Relaxed structures from a DFT study of the aqueous cleavage of the Si-N bond of Si(NH2)2(OH)-NHSiH3 (a cluster model of silicon nitride) by HF with H3PO4; 3 further explicit waters, its parts already together

They can include metastable forms and fragments. Learned potentials proposed many of the starting structures.

The reactants' complex (1 F, 19 H, 3 N, 8 O, 1 P and 2 Si atoms, singlet), relaxed in B3LYP-D4 in a continuum of water:
34
pbc="F F F"
N -0.23 -1.235 0.713
Si 1.216 -0.371 0.086
N 0.418 0.71 -1.146
O 2.206 -1.36 -0.684
N 1.936 0.528 1.295
Si 3.607 0.834 1.687
F -1.147 -2.817 -1.193
O -1.604 2.467 -0.076
P -2.843 1.567 0.485
O -3.915 2.436 1.044
O -3.428 0.84 -0.805
O -2.16 0.576 1.397
O 1.182 -3.152 -2.239
O -0.176 1.54 3.034
O -1.776 -0.609 -2.296
H -1.015 -0.568 0.975
H -0.632 -1.919 -0.005
H -0.274 0.206 -1.756
H 1.111 1.151 -1.765
H 1.519 -4.043 -2.06
H 1.253 0.966 1.946
H 4 0.142 2.94
H 3.814 2.29 1.876
H 4.443 0.342 0.57
H -0.01 -1.78 1.557
H -0.138 1.48 -0.717
H -1.61 -1.541 -1.956
H -2.791 0.274 -1.336
H -1.877 3.194 -0.66
H 0.246 -3.136 -1.88
H -0.944 1.246 2.485
H -0.231 2.508 3.036
H -2.014 -0.684 -3.232
H 1.866 -2.081 -1.32

The products' complex (1 F, 19 H, 3 N, 8 O, 1 P and 2 Si atoms, singlet), relaxed in B3LYP-D4 in a continuum of water:
34
pbc="F F F"
N 0.8 -2.061 1.571
Si -0.988 -1.384 1.275
N -2.847 -0.891 1.046
O -0.802 -1.309 -0.359
N -0.445 1.792 -0.908
Si -0.47 2.287 -2.587
F -1.537 -2.78 1.939
O 2.744 -0.171 0.584
P 2.466 1.152 1.26
O 3.841 1.818 1.763
O 1.952 2.216 0.2
O 1.571 1.092 2.467
O -0.784 -0.081 2.24
O 1.531 -1.166 -1.581
O -2.601 -0.915 -2.437
H 1.551 -1.419 1.246
H 0.954 -2.956 1.095
H -3.345 -0.845 1.94
H -3.364 -1.549 0.453
H 0.095 -1.36 -0.803
H -1.067 2.325 -0.294
H 0.017 3.686 -2.652
H 0.444 1.39 -3.329
H -1.819 2.229 -3.209
H 0.123 0.317 2.378
H 4.543 1.834 1.091
H -2.941 0.032 0.611
H 1.978 -2 -1.79
H 0.972 -2.234 2.567
H -1.98 -1.034 -1.684
H -3.043 -0.073 -2.257
H 2.064 -0.756 -0.849
H 1.034 2.017 -0.223
H -0.65 0.798 -0.764

An intermediate (1 F, 19 H, 3 N, 8 O, 1 P and 2 Si atoms, singlet), relaxed in B3LYP-D4 in a continuum of water:
34
pbc="F F F"
N 1.826 -0.882 0.641
Si 1.053 0.751 -0.093
N 1.107 -0.127 -1.829
O 2.661 1.328 -0.291
N 0.988 1.51 1.727
Si 0.639 3.277 1.811
F 0.192 -3.091 -0.01
O -1.486 -1.993 1.34
P -1.592 -0.436 1.207
O -1.46 0.26 2.52
O -3.01 -0.128 0.589
O -0.546 0.005 0.155
O 0.352 2.174 -0.761
O -3.362 -1.297 -1.709
O -0.898 -2.287 -2.211
H 1.319 -1.736 0.331
H 1.817 -0.919 1.665
H 0.344 -0.802 -2.002
H 1.041 0.588 -2.558
H 2.705 2.195 -0.715
H 1.876 1.322 2.206
H 0.819 3.646 3.237
H 1.612 4.024 0.995
H -0.765 3.508 1.428
H -0.757 -2.486 0.754
H 1.986 -0.624 -2.001
H 0.255 1.031 2.285
H -3.184 -0.59 -0.3
H 2.807 -0.984 0.367
H -0.608 2.129 -0.864
H -2.487 -1.718 -1.923
H -3.993 -2.031 -1.65
H -0.775 -2.918 -2.935
H -0.475 -2.699 -1.406

An intermediate (1 F, 19 H, 3 N, 8 O, 1 P and 2 Si atoms, singlet), relaxed in B3LYP-D4 in a continuum of water:
34
pbc="F F F"
N -1.181 1.356 -1.382
Si -1.285 0.002 0.015
N -2.771 -0.786 -0.985
O -1.376 -1.214 1.235
N 0.121 0.933 0.951
Si -0.319 2.163 2.186
F -2.446 0.981 0.789
O 0.617 -2.852 -2.333
P 0.594 -2.287 -0.948
O 1.952 -2.121 -0.283
O -0.324 -3.234 -0.025
O -0.148 -0.895 -0.927
O 1.691 1.978 -1.266
O 3.454 -0.077 -1.173
O 1.94 -0.99 2.149
H -0.209 1.68 -1.519
H -1.487 1.012 -2.297
H -2.476 -1.199 -1.875
H -3.201 -1.542 -0.444
H -2.08 -1.108 1.889
H 0.773 1.362 0.264
H -1.005 3.284 1.516
H -1.147 1.524 3.224
H 0.955 2.634 2.777
H -1.751 2.182 -1.174
H -3.522 -0.12 -1.196
H 1.968 -1.478 1.282
H -0.804 -2.672 0.647
H 2.17 2.801 -1.091
H 2.378 1.259 -1.278
H 2.914 -0.858 -0.871
H 3.813 -0.337 -2.035
H 1.488 -1.59 2.76
H 0.705 0.208 1.42

An intermediate (1 F, 19 H, 3 N, 8 O, 1 P and 2 Si atoms, singlet), relaxed in B3LYP-D4 in a continuum of water:
34
pbc="F F F"
N -0.571 -2.367 -1.97
Si -0.588 -0.824 -0.709
N 1.23 -0.643 -1.052
O -1.523 -0.074 -1.839
N -1.1 -1.882 0.54
Si -1.355 -1.456 2.205
F 0.504 3.117 -2.561
O -1.098 2.93 0.608
P 0.121 1.907 0.692
O 0.699 2.013 2.067
O 1.103 2.182 -0.451
O -0.505 0.49 0.451
O -2.072 2.644 -1.853
O 2.623 -1.758 1.117
O 2.688 0.361 2.823
H -1.51 -2.769 -2.058
H -0.295 -2.094 -2.919
H 1.48 0.362 -1.038
H 1.785 -1.091 -0.278
H -1.774 0.869 -1.727
H -1.304 -2.854 0.318
H -1.822 -2.705 2.867
H -0.124 -1.014 2.899
H -2.404 -0.426 2.404
H -1.57 2.904 -0.271
H 1.571 -1.033 -1.936
H -1.285 2.956 -2.35
H 0.762 2.709 -1.634
H 0.049 -3.135 -1.689
H -2.848 3.068 -2.25
H 2.06 -2.439 1.515
H 2.633 -1.017 1.778
H 1.946 0.97 2.563
H 2.494 0.102 3.736

An intermediate (1 F, 19 H, 3 N, 8 O, 1 P and 2 Si atoms, singlet), relaxed in B3LYP-D4 in a continuum of water:
34
pbc="F F F"
N -0.237 2.245 1.38
Si -0.085 1.236 -0.292
N 0.188 0.019 -1.815
O -1.709 1.561 -0.731
N 0.493 2.646 -1.209
Si -0.429 3.762 -2.117
F 1.539 0.852 0.19
O -0.543 -0.242 0.698
P -1.755 -1.173 0.871
O -1.747 -1.666 2.371
O -3.075 -0.57 0.537
O -1.502 -2.444 -0.043
O 0.396 -3.034 2.965
O 0.937 -3.385 0.299
O 2.811 -1.51 -0.113
H -0.81 3.081 1.24
H 0.676 2.562 1.715
H -0.929 -2.197 2.65
H 1.13 0.117 -2.203
H -2.382 0.961 -0.361
H 1.652 -2.725 0.081
H 0.51 4.764 -2.699
H -1.177 3.161 -3.258
H -1.433 4.526 -1.322
H -0.665 1.707 2.139
H 3.188 -1.486 -1.006
H -0.466 0.25 -2.567
H 1.2 -4.225 -0.108
H 0.676 -3.292 2.053
H 0.057 -0.973 -1.599
H -0.576 -2.833 0.028
H 1.497 2.812 -1.194
H 0.204 -3.867 3.423
H 2.366 -0.64 -0.002

An intermediate (1 F, 19 H, 3 N, 8 O, 1 P and 2 Si atoms, singlet), relaxed in B3LYP-D4 in a continuum of water:
34
pbc="F F F"
N -1.286 -0.225 1.173
Si 0.573 -0.145 1.308
N 0.393 1.804 1.35
O 1.381 0.042 -0.122
N 1.255 -0.164 2.879
Si 1.695 -1.569 3.802
F 0.582 -1.846 1.221
O -0.951 -1.96 -2.201
P -1.613 -0.661 -2.562
O -0.671 0.212 -3.503
O -2.879 -0.939 -3.518
O -2.141 0.178 -1.423
O 1.699 -2.017 -1.805
O -1.302 2.669 -0.875
O 0.96 1.789 -2.193
H -1.61 -0.103 0.174
H -1.635 -1.14 1.477
H -0.023 2.16 2.218
H -0.18 2.183 0.574
H 1.568 -0.782 -0.649
H 1.439 0.722 3.346
H 0.537 -2.453 4.085
H 2.232 -1.072 5.095
H 2.745 -2.387 3.145
H -1.787 0.48 1.725
H 1.315 2.248 1.27
H -0.003 0.799 -3.017
H -2.716 -1.609 -4.203
H 0.722 -2.068 -1.989
H 1.934 -2.874 -1.42
H -1.726 1.811 -1.135
H -1.974 3.357 -0.981
H 0.25 2.35 -1.811
H 1.212 1.209 -1.436

An intermediate (1 F, 19 H, 3 N, 8 O, 1 P and 2 Si atoms, singlet), relaxed in B3LYP-D4 in a continuum of water:
34
pbc="F F F"
N 1.875 0.993 -0.423
Si 0.136 0.879 -1.277
N -1.506 0.485 -2.266
O -0.578 0.359 0.191
N -0.266 2.579 -1.026
Si -1.182 3.242 0.26
F 0.896 1.138 -2.771
O -0.31 -2.673 2.467
P -0.531 -3.183 0.974
O -1.697 -2.218 0.375
O 0.668 -2.839 0.118
O -0.988 -4.598 1.036
O 0.578 -0.988 -1.646
O 0.531 -0.152 2.561
O 2.734 -1.389 1.242
H 1.842 1.676 0.34
H 2.592 1.325 -1.074
H -1.527 0.986 -3.158
H -2.333 0.785 -1.741
H -1.092 -0.472 0.19
H 0.078 3.239 -1.721
H -1.288 4.711 0.038
H -0.571 3.043 1.605
H -2.569 2.706 0.348
H 2.067 -1.995 0.846
H 2.222 0.114 -0.007
H -2.564 -2.332 0.798
H -1.632 -0.509 -2.481
H 0.622 -1.713 -0.927
H 1.262 -1.157 -2.312
H 0.129 0.178 1.711
H 0.184 0.411 3.269
H 2.211 -0.909 1.912
H 0.004 -1.722 2.549

An intermediate (1 F, 19 H, 3 N, 8 O, 1 P and 2 Si atoms, singlet), relaxed in B3LYP-D4 in a continuum of water:
34
pbc="F F F"
N -1.079 1.346 0.406
Si -0.825 -0.314 1.437
N -2.77 -0.311 1.702
O -0.947 -1.236 -0.009
N 1.108 -0.076 1.203
Si 2.018 0.854 2.443
F -0.735 0.686 2.817
O 2.251 -0.472 -2.518
P 1.439 0.901 -2.545
O 2.424 1.831 -3.417
O 0.178 0.775 -3.35
O 1.313 1.452 -1.148
O -0.604 -1.695 2.43
O 1.149 -2.413 -1.145
O -2.096 -0.005 -2.167
H -0.29 1.516 -0.247
H -1.155 2.167 1.012
H -3.15 0.594 2
H -3.013 -0.982 2.437
H 0.336 -2.025 -0.71
H 1.5 -1.022 1.132
H 1.538 2.248 2.415
H 1.853 0.215 3.761
H 3.444 0.81 2.043
H -0.643 -2.522 1.93
H 3.241 2.08 -2.953
H -3.29 -0.594 0.866
H 0.824 -3.123 -1.718
H -1.919 1.329 -0.181
H -1.393 -0.826 -0.788
H -2.544 -0.614 -2.772
H 1.813 -1.218 -1.994
H -1.272 0.284 -2.646
H 1.296 0.36 0.273

An intermediate (1 F, 19 H, 3 N, 8 O, 1 P and 2 Si atoms, singlet), relaxed in B3LYP-D4 in a continuum of water:
34
pbc="F F F"
N -0.139 1.975 -1.949
Si 0.976 0.457 -2.567
N 0.895 1.073 -4.165
O 2.175 1.082 -1.513
N -0.142 -0.664 -1.857
Si 0.047 -2.374 -1.746
F 2.015 -0.825 -3.05
O -0.598 1.262 0.943
P 0.722 0.798 1.675
O 0.886 -0.683 1.661
O 0.727 1.417 3.118
O 1.861 1.614 0.983
O -0.794 0.07 4.745
O -1.214 -1.894 2.855
O -2.547 -0.433 0.965
H 0.32 2.877 -2.107
H -1.042 2.015 -2.43
H 1.313 0.577 -4.946
H 0.327 1.859 -4.463
H 3.007 0.587 -1.564
H -0.955 -0.301 -1.365
H -1.126 -2.896 -0.995
H 0.071 -3.05 -3.07
H 1.272 -2.799 -1.018
H -2.243 -1.07 1.657
H -0.344 1.914 -0.942
H 1.989 1.416 -0.013
H 0.157 0.907 3.791
H -1.007 -0.732 4.208
H -0.322 -0.26 5.525
H -0.373 -1.626 2.404
H -1.178 -2.855 2.965
H -3.359 -0.037 1.317
H -1.377 0.601 0.949
